Relaxed structures from a DFT study of randomly placed interstitial O atoms in Ru2Al3 (I4/mmm); 3.0 per 100 lattice sites

They can include metastable forms, forms that only their symmetry keeps from distorting, and reference structures, such as a clean host or a free molecule. Many lattices were held, and may come from another functional. Learned potentials proposed many of the starting structures, and made any amorphous part.

A periodic cell (120 Al, 6 O and 80 Ru atoms), relaxed in PBEsol with the lattice free:
206
Lattice="12.2844 -6.14 -0.0047 -6.1431 -12.2816 0.0039 0.0061 0.0015 -14.6349" pbc="T T T"
Al -3.055 -12.326 -14.566
Al 0.056 -12.308 -14.559
Al 3.066 -12.267 -14.612
Al 6.122 -12.25 -14.566
Al 0.057 -9.211 -14.573
Al 6.122 -15.352 -14.497
Al -3.065 -9.2 -14.465
Al -3.045 -6.115 -14.498
Ru 4.691 -7.666 -13.497
Ru 1.58 -7.674 -13.285
Ru 10.72 -7.715 -13.173
Ru 1.588 -4.569 -13.232
Ru 4.635 -4.617 -13.158
Ru 1.575 -1.585 -13.184
Ru 4.57 -16.879 -13.132
Ru -1.513 -13.845 -13.077
Ru 1.549 -13.812 -13.077
Ru 4.603 -13.803 -13.053
Ru -4.578 -10.747 -13.095
Ru 1.562 -10.729 -13.078
Ru 4.609 -10.703 -13.101
Ru 7.69 -10.747 -13.072
Ru -1.519 -7.682 -13.054
Ru 7.666 -7.665 -13.098
Ru -1.533 -4.558 -13.121
Ru 7.707 -4.596 -13.11
Ru 7.68 -13.804 -12.963
Ru -1.502 -10.751 -12.97
Al 12.256 -6.178 -12.168
Al 0.047 -6.111 -12.152
Al 3.102 -6.155 -11.987
Al 6.142 -9.198 -11.868
Al 3.076 -9.13 -11.889
Al 6.142 -6.117 -11.901
Al 0.028 -3.075 -11.852
Al 6.125 -15.399 -11.769
Al 3.067 -15.348 -11.811
Al -3.057 -12.323 -11.818
Al 0.029 -12.295 -11.776
Al 3.079 -12.255 -11.8
Al 6.112 -12.237 -11.781
Al 0.067 -9.16 -11.791
Al 9.195 -9.189 -11.816
Al 9.235 -6.162 -11.828
Al -3.012 -6.111 -11.756
Al 3.084 -3.103 -11.839
Al 6.149 -3.097 -11.824
Al -3.07 -9.233 -11.728
O 4.182 -7.634 -11.49
O -5.794 -12.372 -10.457
O 0.51 -6.118 -10.462
Al -1.535 -13.848 -10.153
Al 1.538 -13.823 -10.152
Al 4.597 -13.813 -10.166
Al 7.653 -13.793 -10.225
Al -4.644 -10.841 -10.165
Al -1.514 -10.757 -10.201
Al 7.676 -10.733 -10.165
Al 4.57 -16.899 -10.11
Al 1.559 -10.712 -10.147
Al 4.58 -10.676 -10.126
Al -1.506 -7.677 -10.148
Al 7.615 -7.654 -10.14
Al 10.749 -7.682 -10.091
Al 4.59 -4.651 -10.097
Al -1.539 -4.554 -10.105
Al 7.673 -4.611 -10.14
Al 1.53 -1.544 -10.108
Al 1.568 -7.608 -9.993
Al 1.567 -4.622 -10.048
Al 4.587 -7.634 -9.781
Ru -3.088 -9.229 -8.969
Ru 6.128 -15.392 -8.941
Ru 3.046 -15.339 -8.868
Ru -3.063 -12.312 -8.853
Ru 0.013 -12.288 -8.911
Ru 3.064 -12.261 -8.881
Ru 6.123 -12.255 -8.9
Ru 0.018 -9.183 -8.872
Ru 9.173 -9.182 -8.862
Ru -3.045 -6.136 -8.943
Ru 9.201 -6.148 -8.875
Ru 6.143 -3.08 -8.871
Ru 6.145 -9.211 -8.815
Ru 6.159 -6.106 -8.781
Ru -0.01 -3.062 -8.827
Ru 3.08 -3.083 -8.845
Ru 3.04 -9.212 -8.74
Ru 3.065 -6.095 -8.624
Ru 12.199 -6.172 -8.474
Ru -0.051 -6.1 -8.484
Al 7.66 -13.805 -7.487
Al -1.511 -10.757 -7.469
Al 4.556 -13.778 -7.391
Al -4.572 -10.75 -7.385
Al 7.648 -10.708 -7.367
Al -1.545 -7.748 -7.367
Al 4.479 -16.873 -7.312
Al -1.527 -13.855 -7.347
Al 1.551 -13.829 -7.345
Al 1.538 -10.755 -7.327
Al 4.593 -10.741 -7.309
Al 7.663 -7.681 -7.293
Al 4.629 -4.564 -7.259
Al 7.684 -4.581 -7.301
Al -1.57 -4.48 -7.296
Al 1.561 -1.603 -7.286
Al 1.556 -7.692 -7.218
Al 4.605 -7.686 -7.176
Al 10.665 -7.723 -7.242
Al 1.544 -4.537 -7.215
Ru 6.091 -15.344 -6.119
Ru 9.202 -12.245 -6.116
Ru -3.084 -9.222 -6.032
Ru -3.094 -12.312 -5.889
Ru 0.021 -12.31 -5.907
Ru 0.018 -15.337 -5.778
Ru 3.076 -15.34 -5.753
Ru 3.057 -12.273 -5.795
Ru 6.153 -12.302 -5.831
Ru 0.013 -9.212 -5.837
Ru 6.129 -9.223 -5.76
Ru 6.143 -6.131 -5.754
Ru 9.18 -6.148 -5.768
Ru 6.157 -18.389 -5.715
Ru 3.054 -9.231 -5.707
Ru 9.186 -9.221 -5.731
Ru -0.028 -6.148 -5.702
Ru 3.056 -6.123 -5.682
Ru 3.077 -3.058 -5.745
Ru -0.005 -3.039 -5.742
Al -1.57 -10.73 -4.865
Al 7.7 -13.852 -4.731
Al -1.521 -13.783 -4.562
Al 4.613 -13.789 -4.57
Al -4.54 -10.704 -4.55
Al -1.571 -7.761 -4.553
Al 4.597 -16.892 -4.523
Al 1.525 -13.786 -4.505
Al 1.477 -10.775 -4.509
Al 4.621 -10.788 -4.494
Al 7.647 -10.778 -4.535
Al 4.605 -7.681 -4.452
Al 7.653 -7.68 -4.48
Al 10.74 -7.648 -4.466
Al -1.536 -4.602 -4.506
Al 4.634 -4.58 -4.478
Al 7.679 -4.585 -4.481
Al 1.56 -1.502 -4.462
Al 1.513 -7.695 -4.438
Al 1.512 -4.577 -4.44
O 6.724 -15.313 -4.132
O -3.105 -6.762 -4.131
O -1.523 -11.121 -3.163
Al 3.067 -9.259 -2.867
Al -0.05 -6.165 -2.853
Al 3.079 -6.115 -2.889
Al -0.009 -3.038 -2.852
Al 6.163 -18.371 -2.845
Al 0.008 -15.309 -2.818
Al 3.119 -15.319 -2.831
Al -0.045 -12.272 -2.752
Al 3.066 -12.284 -2.816
Al 6.182 -12.346 -2.77
Al 9.193 -9.25 -2.849
Al -0.03 -9.227 -2.76
Al 6.128 -9.228 -2.841
Al 6.147 -6.139 -2.843
Al 9.201 -6.142 -2.836
Al 3.112 -3.03 -2.846
Al -3.016 -12.246 -2.749
Al -3.067 -9.213 -2.569
Al 6.163 -15.335 -2.465
Al -3.074 -6.183 -2.471
Ru 4.609 -10.777 -1.56
Ru 1.549 -7.676 -1.616
Ru 4.582 -7.678 -1.624
Ru 7.679 -7.689 -1.567
Ru 10.737 -7.676 -1.591
Ru 1.537 -4.582 -1.631
Ru 4.626 -4.58 -1.581
Ru 7.701 -4.587 -1.58
Ru 1.554 -1.521 -1.589
Ru 4.59 -16.9 -1.522
Ru -1.515 -13.813 -1.461
Ru 1.55 -13.809 -1.541
Ru 4.599 -13.792 -1.468
Ru 1.511 -10.758 -1.537
Ru 7.658 -10.757 -1.513
Ru -1.525 -4.586 -1.534
Ru -4.555 -10.776 -1.412
Ru -1.5 -7.722 -1.399
Ru 7.678 -13.815 -1.256
Ru -1.521 -10.721 -1.143
Al 3.061 -9.264 -0.082
Al 6.187 -9.267 -0.059
Al 0.029 -6.1 -0.11
Al 3.066 -6.09 -0.128
Al 6.209 -6.077 -0.088
Al 0.013 -3.057 -0.058
Al 3.093 -3.073 -0.055
Al -0.016 -0.037 -0.095
Al 0.038 -15.355 -0.002
Al 3.057 -15.332 -0.003
Al 9.185 -9.218 -0.03
Al 9.193 -6.152 -0.024

A periodic cell (120 Al, 6 O and 80 Ru atoms), relaxed in PBEsol with the lattice free:
206
Lattice="-12.242 -0.0083 0.0096 -0.011 0.0203 14.6526 0.0104 15.366 0.0219" pbc="T T T"
Al -9.175 3.063 0.034
Al -3.017 3.109 0.038
Al -3.053 6.155 0.01
Al -9.183 15.322 0.036
Al -0.024 3.064 0.099
Al -0.035 6.179 0.086
Al -12.2 9.18 0.096
Al -3.096 9.178 0.111
Al -12.183 12.331 0.119
Al -6.133 12.306 0.055
Al -12.207 15.346 0.116
Al -6.176 15.296 0.073
Al -3.006 15.31 0.106
Al -3.081 12.326 0.212
Ru -7.64 7.619 1.213
Ru -7.686 1.509 1.45
Ru -4.545 1.494 1.511
Ru -7.67 4.646 1.501
Ru -4.568 4.633 1.463
Ru -7.652 10.755 1.462
Ru -10.697 1.535 1.584
Ru -1.542 1.54 1.604
Ru -10.715 4.597 1.622
Ru -1.546 4.622 1.577
Ru -10.68 7.689 1.568
Ru -4.626 7.665 1.566
Ru -1.528 7.683 1.593
Ru -10.688 10.747 1.559
Ru -4.613 10.744 1.609
Ru -10.685 13.818 1.603
Ru -7.662 13.818 1.584
Ru -4.603 13.821 1.629
Ru -1.506 13.836 1.627
Ru -1.521 10.739 1.668
Al -6.111 3.077 2.477
Al -9.162 0.013 2.844
Al -6.147 0.022 2.809
Al -9.138 3.075 2.84
Al -3.1 3.097 2.84
Al -9.188 6.143 2.813
Al -6.106 6.092 2.785
Al -3.08 6.15 2.845
Al -9.137 9.226 2.779
Al -6.167 9.213 2.796
Al -9.155 12.25 2.844
Al -12.218 0.008 2.87
Al -0.006 3.08 2.869
Al -12.227 6.146 2.875
Al -12.207 9.21 2.89
Al -3.086 9.2 2.886
Al -12.205 12.265 2.891
Al -6.161 12.259 2.86
Al -3.064 12.282 2.922
Al -3.06 15.356 2.905
O -7.657 8.123 3.198
O -6.14 2.76 4.187
Al -10.681 1.549 4.488
Al -1.544 1.548 4.461
Al -7.607 1.572 4.548
Al -4.645 1.57 4.504
Al -10.7 4.605 4.479
Al -1.542 4.629 4.491
Al -10.655 7.694 4.53
Al -4.643 7.679 4.526
Al -1.53 7.68 4.483
Al -10.663 10.742 4.541
Al -4.625 10.742 4.497
Al -1.522 10.748 4.457
Al -10.67 13.82 4.509
Al -7.649 13.825 4.522
Al -4.629 13.832 4.476
Al -1.498 13.823 4.467
Al -7.653 4.647 4.565
Al -4.597 4.613 4.572
Al -7.66 10.745 4.616
Al -7.657 7.684 4.886
Ru -12.225 0.003 5.74
Ru -0.004 3.072 5.732
Ru -3.076 9.201 5.748
Ru -3.066 12.304 5.693
Ru -3.056 15.367 5.733
Ru -9.167 0.004 5.778
Ru -6.134 0.003 5.814
Ru -9.148 3.084 5.781
Ru -3.081 3.085 5.766
Ru -12.235 6.151 5.765
Ru -3.066 6.162 5.793
Ru -12.219 9.207 5.762
Ru -12.208 12.292 5.777
Ru -9.173 12.297 5.84
Ru -6.13 12.295 5.805
Ru -9.204 6.139 5.859
Ru -6.106 6.114 5.855
Ru -9.2 9.249 5.947
Ru -6.102 9.242 5.919
Ru -6.125 3.142 6.193
Al -1.525 1.507 7.236
Al -10.731 4.607 7.24
Al -1.501 10.734 7.159
Al -1.469 13.87 7.221
Al -10.7 1.503 7.278
Al -4.543 1.483 7.264
Al -1.532 4.651 7.278
Al -10.713 7.667 7.344
Al -1.54 7.681 7.275
Al -4.605 10.761 7.283
Al -7.664 13.825 7.347
Al -10.682 13.854 7.324
Al -4.613 13.859 7.267
Al -7.669 1.479 7.366
Al -7.691 4.686 7.414
Al -4.545 4.678 7.412
Al -4.602 7.656 7.355
Al -10.712 10.782 7.356
Al -7.659 10.774 7.403
Al -7.637 7.705 7.481
Ru -3.008 12.315 8.479
Ru -0.023 3.049 8.699
Ru -3.095 9.222 8.747
Ru -9.166 3.036 8.777
Ru -3.008 3.091 8.76
Ru -0.035 6.179 8.809
Ru -12.221 9.19 8.772
Ru -12.224 12.331 8.821
Ru -6.104 12.307 8.839
Ru -3.003 15.307 8.771
Ru -12.22 15.359 8.83
Ru -6.149 3.098 8.947
Ru -9.186 6.184 8.889
Ru -6.119 6.16 8.944
Ru -3.052 6.158 8.893
Ru -6.107 9.25 8.927
Ru -9.193 12.305 8.905
Ru -6.118 15.33 8.869
Ru -9.162 15.362 8.895
Ru -9.205 9.235 8.955
Al -4.574 1.522 9.836
Al -10.742 4.604 9.817
Al -1.53 10.772 9.762
Al -1.497 1.537 10.039
Al -10.732 1.536 10.062
Al -1.5 4.591 10.124
Al -1.546 7.736 10.093
Al -4.529 10.822 10.102
Al -4.538 13.804 10.131
Al -1.508 13.827 10.1
Al -7.648 1.525 10.185
Al -7.713 4.614 10.194
Al -4.551 4.581 10.195
Al -10.769 7.679 10.185
Al -7.643 7.724 10.229
Al -4.561 7.721 10.179
Al -10.772 10.775 10.166
Al -7.639 10.792 10.189
Al -7.641 13.816 10.182
Al -10.719 13.852 10.176
O -3.353 12.309 10.53
O -4.034 1.493 11.5
O -10.776 4.097 11.484
O -1.594 10.484 11.491
Al -9.216 0.02 11.838
Al -6.151 3.096 11.819
Al -9.21 6.195 11.842
Al -6.118 6.164 11.797
Al -3.035 6.183 11.833
Al -9.218 9.253 11.81
Al -6.085 9.27 11.826
Al -9.202 12.304 11.85
Al -0.008 0.055 11.864
Al -3.016 3.035 11.886
Al -0.019 3.045 11.922
Al -9.247 3.059 11.878
Al -0.059 6.195 11.889
Al -3.043 9.29 11.93
Al -0.096 9.285 11.892
Al -6.106 12.304 11.912
Al -0.036 12.328 11.906
Al -6.125 15.339 11.891
Al -3.013 15.344 11.93
Al -3.042 12.31 12.255
Ru -7.654 7.723 13.046
Ru -7.667 1.54 13.081
Ru -7.713 4.635 13.087
Ru -4.581 4.6 13.075
Ru -1.521 4.628 13.137
Ru -10.754 7.7 13.113
Ru -4.582 7.7 13.123
Ru -10.764 10.776 13.133
Ru -7.668 10.773 13.122
Ru -10.717 13.851 13.147
Ru -10.721 1.529 13.239
Ru -1.551 7.729 13.211
Ru -7.672 13.833 13.151
Ru -1.489 13.866 13.224
Ru -1.511 1.536 13.255
Ru -4.605 10.757 13.261
Ru -4.619 13.886 13.251
Ru -4.672 1.539 13.442
Ru -10.754 4.671 13.447
Ru -1.529 10.819 13.551
Al -6.198 3.163 14.573
Al -6.093 6.136 14.569
Al -9.219 6.186 14.637
Al -9.223 9.25 14.609
Al -6.114 9.234 14.637
Al -9.206 12.318 14.665

A periodic cell (120 Al, 6 O and 80 Ru atoms), relaxed in PBEsol with the lattice free:
206
Lattice="12.2752 -6.1404 0.0038 -6.1416 -12.2886 -0.0112 -0.0096 -3.0803 -14.6317" pbc="T T T"
Al 6.063 -15.411 -14.624
Al 6.095 -12.27 -14.564
Al 9.235 -9.219 -14.565
Al 6.098 -6.156 -14.609
Al 0.021 -6.121 -14.571
Al 3.054 -6.138 -14.613
Al 9.233 -12.27 -14.493
Al -3.034 -9.26 -14.542
Al 6.118 -9.205 -14.491
Ru -4.606 -13.91 -13.493
Ru 1.481 -10.783 -13.452
Ru 1.501 -16.928 -13.222
Ru 4.623 -16.937 -13.198
Ru 7.664 -16.905 -13.181
Ru 1.483 -13.797 -13.185
Ru 4.636 -19.969 -13.117
Ru -1.535 -16.908 -13.106
Ru -1.568 -13.843 -13.133
Ru 4.601 -13.825 -13.146
Ru -1.525 -10.775 -13.077
Ru 4.581 -10.775 -13.121
Ru 1.541 -7.717 -13.08
Ru 1.533 -4.602 -13.077
Ru 7.65 -13.833 -12.991
Ru 7.665 -10.759 -12.999
Ru 10.741 -10.758 -13.048
Ru -1.542 -7.691 -13.016
Ru 4.574 -7.69 -13.042
Ru 7.675 -7.678 -13.049
Al 3.036 -15.361 -12.182
Al 3.082 -18.421 -11.884
Al 6.177 -18.428 -11.887
Al -3.064 -15.36 -11.88
Al -3.1 -12.298 -11.882
Al -0.023 -12.317 -11.871
Al 3.045 -12.33 -11.865
Al 0.005 -3.06 -11.855
Al 0.015 -15.359 -11.848
Al 6.104 -15.4 -11.82
Al 6.091 -12.303 -11.772
Al -3.092 -9.262 -11.775
Al 3.029 -9.299 -11.833
Al -0.008 -9.232 -11.836
Al 6.101 -9.222 -11.767
Al 9.227 -9.195 -11.77
Al 0.019 -6.167 -11.782
Al 3.05 -6.136 -11.801
Al 6.14 -6.126 -11.797
Al 9.202 -12.311 -11.733
O -4.593 -13.395 -11.5
O 1.923 -10.851 -11.458
O 3.071 -15.766 -10.485
Al 7.635 -13.861 -10.156
Al 7.657 -10.753 -10.204
Al 10.76 -10.76 -10.187
Al -1.528 -7.707 -10.16
Al 4.571 -7.673 -10.187
Al 7.68 -7.643 -10.21
Al 4.601 -4.591 -10.167
Al 1.569 -16.872 -10.12
Al 4.569 -16.892 -10.093
Al -1.572 -13.817 -10.111
Al 4.582 -13.832 -10.076
Al -1.515 -10.773 -10.11
Al 4.573 -10.783 -10.093
Al 1.545 -7.73 -10.128
Al 10.791 -7.624 -10.137
Al 1.534 -4.567 -10.146
Al 7.66 -16.902 -10.048
Al 1.501 -13.783 -10.044
Al -4.597 -13.798 -9.797
Al 1.508 -10.788 -9.764
Ru 9.22 -9.198 -8.983
Ru 6.139 -6.129 -8.964
Ru 0.004 -15.348 -8.87
Ru 6.13 -12.298 -8.865
Ru 9.194 -12.302 -8.942
Ru -3.07 -9.226 -8.852
Ru 6.123 -9.212 -8.94
Ru 0.016 -6.152 -8.897
Ru 3.054 -6.137 -8.889
Ru 3.084 -18.429 -8.819
Ru -3.057 -15.378 -8.819
Ru 6.095 -15.368 -8.826
Ru -0.053 -12.309 -8.753
Ru -0.017 -9.204 -8.798
Ru 3.089 -9.208 -8.782
Ru -0.014 -3.079 -8.836
Ru 6.115 -18.382 -8.739
Ru -3.042 -12.252 -8.731
Ru 3.089 -12.336 -8.733
Ru 3.058 -15.286 -8.5
Al 7.645 -10.746 -7.485
Al 7.666 -7.689 -7.47
Al -1.525 -4.639 -7.459
Al 7.638 -13.858 -7.352
Al -1.523 -7.693 -7.354
Al 4.558 -7.683 -7.402
Al 4.576 -4.598 -7.362
Al 1.52 -16.897 -7.336
Al -1.558 -13.84 -7.272
Al 4.609 -10.761 -7.309
Al -1.533 -10.723 -7.257
Al 1.543 -7.676 -7.31
Al 10.778 -7.649 -7.332
Al 1.529 -4.613 -7.322
Al 4.614 -16.894 -7.236
Al 7.667 -16.874 -7.249
Al -4.599 -13.811 -7.213
Al 1.488 -13.784 -7.218
Al 4.642 -13.81 -7.225
Al 1.523 -10.754 -7.186
Ru 9.211 -9.177 -6.052
Ru 6.12 -6.196 -6.144
Ru 9.187 -12.321 -5.985
Ru 6.108 -9.167 -5.911
Ru -0.021 -15.369 -5.836
Ru 6.124 -12.293 -5.806
Ru -3.072 -9.193 -5.767
Ru 3.074 -9.221 -5.757
Ru 0.008 -6.152 -5.818
Ru 9.187 -6.151 -5.796
Ru 3.085 -6.138 -5.782
Ru -0.001 -3.06 -5.792
Ru 6.119 -18.437 -5.71
Ru 3.048 -15.384 -5.688
Ru 6.135 -15.356 -5.731
Ru -3.065 -12.286 -5.721
Ru -0.018 -12.289 -5.719
Ru 3.072 -12.283 -5.706
Ru -0.004 -9.195 -5.744
Ru 3.06 -3.088 -5.747
Al 7.702 -10.721 -4.878
Al -1.591 -4.606 -4.842
Al 7.689 -7.707 -4.685
Al 4.621 -7.682 -4.554
Al 1.483 -16.936 -4.542
Al 4.573 -16.923 -4.45
Al -1.536 -13.865 -4.477
Al 1.511 -13.852 -4.46
Al -4.606 -13.838 -4.474
Al 4.594 -13.835 -4.453
Al 7.69 -13.765 -4.519
Al -4.6 -10.747 -4.468
Al -1.54 -10.728 -4.474
Al 1.525 -10.742 -4.463
Al 4.656 -10.726 -4.501
Al 1.556 -7.669 -4.49
Al 10.686 -7.726 -4.506
Al -1.557 -7.621 -4.531
Al 1.502 -4.613 -4.498
Al 4.646 -4.63 -4.532
O 6.139 -5.764 -4.141
O 10.038 -10.747 -3.193
O 7.642 -10.256 -3.17
Al 6.128 -18.446 -2.853
Al 6.136 -15.363 -2.873
Al -3.074 -12.291 -2.86
Al -0.011 -12.298 -2.855
Al 3.07 -12.282 -2.879
Al -3.063 -9.187 -2.862
Al 0.001 -9.186 -2.869
Al 3.092 -9.228 -2.87
Al 0 -15.393 -2.769
Al 3.035 -15.392 -2.848
Al 6.158 -12.273 -2.811
Al 6.179 -9.155 -2.757
Al 0.023 -6.152 -2.799
Al 9.145 -6.181 -2.777
Al 3.102 -6.126 -2.829
Al 0.004 -3.063 -2.776
Al 3.068 -3.096 -2.818
Al 9.193 -12.295 -2.667
Al 9.134 -9.205 -2.673
Al 6.168 -6.175 -2.445
Ru 4.582 -16.916 -1.578
Ru -1.544 -13.836 -1.568
Ru 1.528 -13.831 -1.586
Ru 4.598 -13.834 -1.611
Ru 7.662 -13.812 -1.562
Ru 1.535 -10.758 -1.594
Ru -4.599 -10.732 -1.625
Ru -1.529 -10.741 -1.591
Ru 4.637 -10.75 -1.58
Ru 1.569 -7.691 -1.621
Ru -1.525 -7.66 -1.543
Ru 4.584 -7.699 -1.5
Ru 10.722 -7.707 -1.532
Ru 1.532 -4.602 -1.543
Ru 1.537 -1.537 -1.536
Ru 4.575 -4.583 -1.447
Ru 7.695 -4.592 -1.409
Ru 7.694 -7.689 -1.328
Ru -1.484 -4.594 -1.247
Ru 7.656 -10.793 -1.141
Al 6.1 -15.353 -0.093
Al -3.005 -12.341 -0.081
Al -0.025 -12.294 -0.058
Al 3.076 -12.293 -0.138
Al 3.092 -9.267 -0.066
Al -3.024 -9.189 -0.066
Al -0.048 -9.25 -0.091
Al 12.217 -6.198 -0.059
Al 3.098 -15.36 -0.037
Al -0.002 -6.134 -0.003
Al 3.087 -6.121 -0.022
